Relaxed structures from a DFT study of gaseous ZnCl(O2CH); name: chloro(formato)zinc

They can include metastable forms and fragments. An ion may have rearranged or come apart. Learned potentials proposed many of the starting structures.

The cation of ZnCl(O2CH) (1 C, 1 Cl, 1 H, 2 O and 1 Zn atoms, charge +1, doublet), relaxed in ωB97X-D3(BJ):
6
pbc="F F F"
Zn -0.428 -0.265 -1.56
Cl -0.499 -1.107 -3.42
O -0.372 0.523 0.156
C 0.209 0.367 1.239
O 1.071 -0.538 1.474
H 0.019 1.02 2.111

The anion of ZnCl(O2CH) (1 C, 1 Cl, 1 H, 2 O and 1 Zn atoms, charge -1, doublet), relaxed in ωB97X-D3(BJ):
6
pbc="F F F"
Zn -0.611 -1.156 -0.872
Cl 0.05 -0.405 -2.92
O -0.978 0.605 0.44
C 0.146 0.401 0.959
O 0.914 -0.534 0.631
H 0.479 1.089 1.762
